Relaxed crystal structures

Tl2BiInSe4 (R-3m), relaxed in r2SCAN:
{"group": "R-3m", "cell": {"a": 4.159, "c": 45.963}, "sites": [["In", "3a", 0, 0, 0], ["Bi", "3b", 0, 0, 0.5], ["Tl", "6c", 0, 0, 0.2518], ["Se", "6c", 0, 0, 0.3656], ["Se", "6c", 0, 0, 0.1297]]}

TlPb2InSe4 (Cmmm), relaxed in r2SCAN:
{"group": "Cmmm", "cell": {"a": 8.866, "b": 12.21, "c": 4.207}, "sites": [["In", "2a", 0, 0, 0], ["Tl", "2b", 0.5, 0, 0], ["Pb", "4f", 0.25, 0.25, 0.5], ["Se", "4h", 0.214, 0, 0.5], ["Se", "4i", 0, 0.2304, 0]]}

TlPb2InSe4 (C2/m), relaxed in r2SCAN:
{"group": "C2/m", "cell": {"a": 14.093, "b": 4.201, "c": 8.1, "beta": 105.15}, "sites": [["In", "2a", 0, 0, 0], ["Tl", "2d", 0, 0.5, 0.5], ["Pb", "4i", 0.7485, 0, 0.2455], ["Se", "4i", 0.3878, 0, 0.0879], ["Se", "4i", 0.1252, 0, 0.326]]}

Tl2InSbSe4 (R-3m), relaxed in r2SCAN:
{"group": "R-3m", "cell": {"a": 4.116, "c": 45.861}, "sites": [["In", "3a", 0, 0, 0], ["Sb", "3b", 0, 0, 0.5], ["Tl", "6c", 0, 0, 0.2509], ["Se", "6c", 0, 0, 0.366], ["Se", "6c", 0, 0, 0.1311]]}

Tl3InSb2Te2Se4 (P-3m1), relaxed in r2SCAN:
{"group": "P-3m1", "cell": {"a": 4.231, "c": 23.237}, "sites": [["In", "1a", 0, 0, 0], ["Se", "2d", "1/3", "2/3", 0.0629], ["Tl", "2d", "2/3", "1/3", 0.1581], ["Se", "2c", 0, 0, 0.2516], ["Sb", "2d", "1/3", "2/3", 0.3188], ["Te", "2d", "2/3", "1/3", 0.3974], ["Tl", "1b", 0, 0, 0.5]]}

Tl2AgInSb2Te2Se4 (P-3m1), relaxed in r2SCAN:
{"group": "P-3m1", "cell": {"a": 4.205, "c": 22.157}, "sites": [["In", "1a", 0, 0, 0], ["Se", "2d", "1/3", "2/3", 0.0664], ["Tl", "2d", "2/3", "1/3", 0.1668], ["Se", "2c", 0, 0, 0.2656], ["Sb", "2d", "1/3", "2/3", 0.3366], ["Te", "2d", "2/3", "1/3", 0.4214], ["Ag", "1b", 0, 0, 0.5]]}

Tl2AgInSb2Te2Se4 (C2/m), relaxed in r2SCAN:
{"group": "C2/m", "cell": {"a": 7.353, "b": 4.204, "c": 22.146, "beta": 92.08}, "sites": [["In", "2a", 0, 0, 0], ["Se", "4i", 0.3433, 0, 0.0662], ["Tl", "4i", 0.6753, 0, 0.1663], ["Se", "4i", 0.022, 0, 0.2645], ["Sb", "4i", 0.3272, 0, 0.3361], ["Te", "4i", 0.6943, 0, 0.4208], ["Ag", "2c", 0, 0, 0.5]]}

Tl3InSb2Te2Se4 (P3m1), relaxed in r2SCAN:
{"group": "P3m1", "cell": {"a": 4.233, "c": 23.217}, "sites": [["In", "1a", 0, 0, 0], ["Se", "1b", "1/3", "2/3", 0.0629], ["Tl", "1c", "2/3", "1/3", 0.1583], ["Se", "1a", 0, 0, 0.2517], ["Sb", "1b", "1/3", "2/3", 0.3195], ["Se", "1c", "2/3", "1/3", 0.3881], ["Tl", "1a", 0, 0, 0.4797], ["Te", "1b", "1/3", "2/3", 0.5829], ["Sb", "1c", "2/3", "1/3", 0.6611], ["Te", "1a", 0, 0, 0.7396], ["Tl", "1b", "1/3", "2/3", 0.8423], ["Se", "1c", "2/3", "1/3", 0.937]]}

Tl3InSb2Te2Se4 (P-3m1), relaxed in r2SCANh:
{"group": "P-3m1", "cell": {"a": 4.217, "c": 23.294}, "sites": [["In", "1a", 0, 0, 0], ["Se", "2d", "1/3", "2/3", 0.0624], ["Tl", "2d", "2/3", "1/3", 0.1583], ["Se", "2c", 0, 0, 0.2522], ["Sb", "2d", "1/3", "2/3", 0.3189], ["Te", "2d", "2/3", "1/3", 0.3971], ["Tl", "1b", 0, 0, 0.5]]}

Tl3InSb2Te2Se4 (C2/m), relaxed in r2SCAN:
{"group": "C2/m", "cell": {"a": 21.898, "b": 4.25, "c": 8.161, "beta": 107.59}, "sites": [["In", "2a", 0, 0, 0], ["Sb", "4i", 0.3411, 0, -0.0044], ["Tl", "2d", 0, 0.5, 0.5], ["Tl", "4i", 0.1557, 0, 0.4923], ["Se", "4i", 0.9204, 0, 0.2], ["Se", "4i", 0.5733, 0, 0.1961], ["Te", "4i", 0.245, 0, 0.2284]]}

Tl3InSb2Te2Se4 (P2/m), relaxed in r2SCAN:
{"group": "P2/m", "cell": {"a": 7.543, "b": 4.252, "c": 23.793, "beta": 89.35}, "sites": [["In", "2m", 0.2942, 0, 0.9665], ["Se", "2m", 0.3739, 0, 0.0721], ["Se", "2n", 0.8619, 0.5, 0.0751], ["Tl", "2m", 0.6976, 0, 0.1815], ["Tl", "2n", 0.2063, 0.5, 0.1548], ["Se", "2m", 0.0203, 0, 0.2612], ["Se", "2n", 0.5149, 0.5, 0.2615], ["Sb", "2m", 0.3532, 0, 0.3269], ["Sb", "2n", 0.8555, 0.5, 0.3246], ["Te", "2m", 0.6765, 0, 0.4014], ["Te", "2n", 0.1751, 0.5, 0.4015], ["Tl", "1c", 0, 0, 0.5], ["Tl", "1h", 0.5, 0.5, 0.5]]}
